Relaxed structures: F-43m BeTe(110) on R-3m CdCN2(11-20)

4 cells of BeTe(110) on 3 of CdCN2(11-20), with [1-11] along [4-40-1]; the film is strained by +2.0% and −2.9% in the plane and +0.3% along its normal. The learned potential PET-MAD placed the film on the substrate, for up to three pairs of terminations. DFT then relaxed up to 6 Å on each side of the interface, with the rest of the substrate held and the rest of the film rigid, and the same atoms of each slab alone.

The interface (40 Be, 33 C, 33 Cd, 66 N and 40 Te atoms), relaxed in r2SCAN+rVV10:
212
Lattice="-7.6398 5.6427 0 -8.178 -5.6427 0 0 0 51.2" pbc="T T F"
N -7.736 -3.518 6.718
C -6.721 -2.825 6.706
N -10.979 -2.129 6.716
N -5.707 -2.129 6.716
N -10.103 2.125 6.718
N -4.831 2.125 6.718
C -9.088 2.818 6.706
C -3.815 2.818 6.706
N -8.074 3.514 6.716
Cd -15.811 -0.002 6.917
Cd -10.538 -0.002 6.917
Cd -5.266 -0.002 6.917
Cd -9.358 -2.82 8.336
Cd -4.085 -2.82 8.336
Cd -6.453 2.823 8.336
N -14.257 -0.567 8.538
N -8.985 -0.567 8.538
N -3.712 -0.567 8.538
C -13.174 0.001 8.521
C -7.901 0.001 8.521
C -2.629 0.001 8.521
N -12.092 0.571 8.532
N -6.819 0.571 8.532
N -1.547 0.571 8.532
N -7.852 -3.313 10.208
C -6.726 -2.821 10.213
N -10.873 -2.328 10.208
N -5.6 -2.328 10.208
N -10.219 2.33 10.208
N -4.946 2.33 10.208
C -9.093 2.821 10.213
C -3.82 2.821 10.213
N -7.967 3.315 10.208
Cd -8.176 -5.642 10.265
Cd -10.543 0 10.265
Cd -5.27 0 10.265
Cd -9.362 -2.821 11.979
Cd -4.089 -2.821 11.979
N -14.316 -0.476 11.979
N -9.043 -0.476 11.979
N -3.77 -0.476 11.979
C -13.182 0 11.979
C -7.909 0 11.979
C -2.636 0 11.979
N -12.047 0.476 11.979
N -6.775 0.476 11.979
N -1.502 0.476 11.979
Cd -6.456 2.821 11.979
N -7.859 -3.297 13.746
C -6.725 -2.821 13.746
N -10.864 -2.346 13.746
N -5.591 -2.345 13.746
Cd -10.545 0 13.746
Cd -5.273 0 13.746
Cd 0 0 13.746
N -10.227 2.346 13.746
N -4.954 2.346 13.746
C -9.092 2.821 13.746
C -3.82 2.821 13.746
N -7.958 3.297 13.746
Cd -9.362 -2.821 15.512
Cd -4.089 -2.821 15.512
N -14.316 -0.476 15.512
N -9.043 -0.476 15.512
N -3.77 -0.476 15.512
C -13.182 0 15.512
C -7.909 0 15.512
C -2.636 0 15.512
N -12.047 0.476 15.512
N -6.775 0.476 15.512
N -1.502 0.476 15.512
Cd -6.456 2.821 15.512
N -7.859 -3.297 17.279
C -6.725 -2.821 17.279
N -10.864 -2.346 17.279
N -5.591 -2.346 17.279
Cd -10.545 0 17.279
Cd -5.273 0 17.279
Cd 0 0 17.279
N -10.227 2.346 17.279
N -4.954 2.346 17.279
C -9.092 2.821 17.279
C -3.82 2.821 17.279
N -7.958 3.297 17.279
Cd -9.362 -2.821 19.045
Cd -4.089 -2.821 19.045
N -14.316 -0.476 19.045
N -9.043 -0.476 19.045
N -3.77 -0.476 19.045
C -13.182 0 19.045
C -7.909 0 19.045
C -2.636 0 19.045
N -12.047 0.476 19.045
N -6.775 0.476 19.045
N -1.502 0.476 19.045
Cd -6.456 2.821 19.045
N -4.908 2.331 20.599
N -5.56 -2.335 20.736
C -3.785 2.784 20.742
Cd -8.155 -5.572 20.798
C -6.693 -2.799 20.792
Cd -10.546 -0.082 20.808
Cd -5.257 0.015 20.779
N -7.999 3.364 20.846
N -7.833 -3.257 20.861
N -10.822 -2.409 20.9
N -10.203 2.278 20.868
C -9.103 2.819 20.862
N -3.599 -0.5 22.414
C -2.497 0.016 22.544
N -6.897 0.521 22.461
Cd -6.58 2.839 22.511
N -9.102 -0.549 22.631
N -14.292 -0.429 22.604
C -13.139 -0.006 22.627
C -7.992 -0.021 22.553
Cd -11.66 2.778 22.579
Cd -9.296 -2.862 22.709
N -11.987 0.419 22.658
N -1.372 0.506 22.674
N -4.694 2.292 23.411
N -5.729 -2.141 23.778
Cd -5.158 0.002 24.04
C -3.884 2.824 24.109
C -6.792 -2.501 24.206
Cd -10.617 -0.257 24.422
Cd -15.584 -0.085 24.444
N -7.885 -2.874 24.666
N -10.392 2.994 24.716
C -9.18 3.108 24.679
N -7.936 3.178 24.719
N -11.185 -2.373 24.88
Be -7.7 -3.42 26.238
Te -13.173 0.825 26.207
Be -11.016 2.308 26.175
Be -7.395 2.359 26.156
Be -11.33 -3.184 26.326
Te -1.444 0.758 26.497
Te -5.313 1.078 26.489
Te -9.195 0.702 26.552
Te -7.399 -2.024 28.302
Te -3.498 -1.985 28.273
Be -13.308 -0.509 28.272
Be -5.434 -0.545 28.34
Te -7.163 3.69 28.292
Te -11.366 -1.947 28.406
Be -1.486 -0.602 28.445
Be -9.337 -0.639 28.506
Be -7.506 -3.391 30.326
Te -13.22 0.828 30.325
Te -5.317 0.831 30.349
Be -11.228 2.264 30.304
Be -7.237 2.278 30.313
Te -1.361 0.847 30.375
Te -9.255 0.87 30.38
Be -3.311 2.247 30.355
Te -11.38 -1.985 32.334
Te -7.425 -1.985 32.334
Te -3.471 -1.985 32.334
Be -13.322 -0.562 32.334
Be -9.367 -0.562 32.334
Be -5.413 -0.562 32.334
Be -1.458 -0.562 32.334
Te -7.156 3.658 32.334
Be -7.524 -3.384 34.337
Te -13.222 0.836 34.337
Te -9.268 0.836 34.337
Te -5.314 0.836 34.337
Te -1.359 0.836 34.337
Be -11.21 2.259 34.337
Be -7.255 2.259 34.337
Be -3.301 2.259 34.337
Te -11.38 -1.985 36.339
Te -7.425 -1.985 36.339
Te -3.471 -1.985 36.339
Be -13.322 -0.562 36.339
Be -9.367 -0.562 36.339
Be -5.413 -0.562 36.339
Be -1.458 -0.562 36.339
Te -7.156 3.658 36.339
Be -7.524 -3.384 38.34
Te -13.222 0.836 38.34
Te -9.268 0.836 38.34
Te -5.314 0.836 38.34
Te -1.359 0.836 38.34
Be -11.21 2.259 38.34
Be -7.255 2.259 38.34
Be -3.301 2.259 38.34
Te -11.381 -1.996 40.34
Te -7.426 -1.996 40.34
Te -3.472 -1.996 40.34
Be -13.323 -0.574 40.314
Be -9.368 -0.574 40.314
Be -5.414 -0.574 40.314
Be -1.46 -0.574 40.314
Te -7.157 3.646 40.34
Te -13.221 0.839 42.306
Te -9.266 0.839 42.306
Te -5.312 0.839 42.306
Te -1.357 0.839 42.306
Be -7.524 -3.371 42.393
Be -11.209 2.272 42.393
Be -7.255 2.272 42.393
Be -3.3 2.272 42.393
Be -13.324 -0.979 43.833
Be -9.37 -0.979 43.833
Be -5.415 -0.979 43.833
Be -1.461 -0.979 43.833
Te -11.36 -2.098 44.482
Te -7.406 -2.098 44.482
Te -3.452 -2.098 44.482
Te -7.137 3.545 44.482

The strained slab of F-43m BeTe(110) alone (40 Be and 40 Te atoms), relaxed in r2SCAN+rVV10:
80
Lattice="-7.6398 5.6427 0 -8.178 -5.6427 0 0 0 32" pbc="T T F"
Te -13.196 0.707 6.856
Te -9.24 0.706 6.856
Te -5.285 0.705 6.855
Te -1.331 0.705 6.856
Be -7.52 -3.817 7.504
Be -11.205 1.825 7.505
Be -7.25 1.825 7.506
Be -3.296 1.823 7.506
Be -13.312 -0.569 8.943
Be -9.358 -0.57 8.944
Be -5.403 -0.567 8.944
Be -1.449 -0.568 8.945
Te -11.371 -2.001 9.03
Te -7.415 -2 9.028
Te -3.461 -1.999 9.029
Te -7.146 3.642 9.027
Be -7.515 -3.408 11.023
Te -13.212 0.809 10.994
Te -9.259 0.809 10.994
Te -5.304 0.811 10.995
Te -1.349 0.811 10.996
Be -11.202 2.234 11.024
Be -7.247 2.235 11.024
Be -3.292 2.233 11.024
Te -11.37 -2.001 12.997
Te -7.415 -2.001 12.997
Te -3.461 -2.001 12.997
Be -13.311 -0.578 12.997
Be -9.357 -0.578 12.997
Be -5.402 -0.578 12.997
Be -1.448 -0.578 12.997
Te -7.146 3.642 12.997
Be -7.514 -3.4 14.999
Te -13.212 0.82 14.999
Te -9.258 0.82 14.999
Te -5.303 0.82 14.999
Te -1.349 0.82 14.999
Be -11.2 2.243 14.999
Be -7.245 2.243 14.999
Be -3.291 2.243 14.999
Te -11.37 -2.001 17.001
Te -7.415 -2.001 17.001
Te -3.461 -2.001 17.001
Be -13.311 -0.578 17.001
Be -9.357 -0.578 17.001
Be -5.402 -0.578 17.001
Be -1.448 -0.578 17.001
Te -7.146 3.642 17.001
Be -7.514 -3.4 19.003
Te -13.212 0.82 19.003
Te -9.258 0.82 19.003
Te -5.303 0.82 19.003
Te -1.349 0.82 19.003
Be -11.2 2.243 19.003
Be -7.245 2.243 19.003
Be -3.291 2.243 19.003
Te -11.371 -2.012 21.003
Te -7.416 -2.012 21.003
Te -3.462 -2.012 21.003
Be -13.313 -0.59 20.977
Be -9.358 -0.59 20.977
Be -5.404 -0.59 20.977
Be -1.45 -0.59 20.977
Te -7.147 3.63 21.003
Te -13.211 0.823 22.969
Te -9.256 0.823 22.969
Te -5.302 0.823 22.969
Te -1.347 0.823 22.969
Be -7.514 -3.387 23.056
Be -11.199 2.256 23.056
Be -7.245 2.256 23.056
Be -3.29 2.256 23.056
Be -13.314 -0.995 24.496
Be -9.36 -0.995 24.496
Be -5.405 -0.995 24.496
Be -1.451 -0.995 24.496
Te -11.35 -2.114 25.145
Te -7.396 -2.114 25.145
Te -3.442 -2.114 25.145
Te -7.127 3.529 25.145
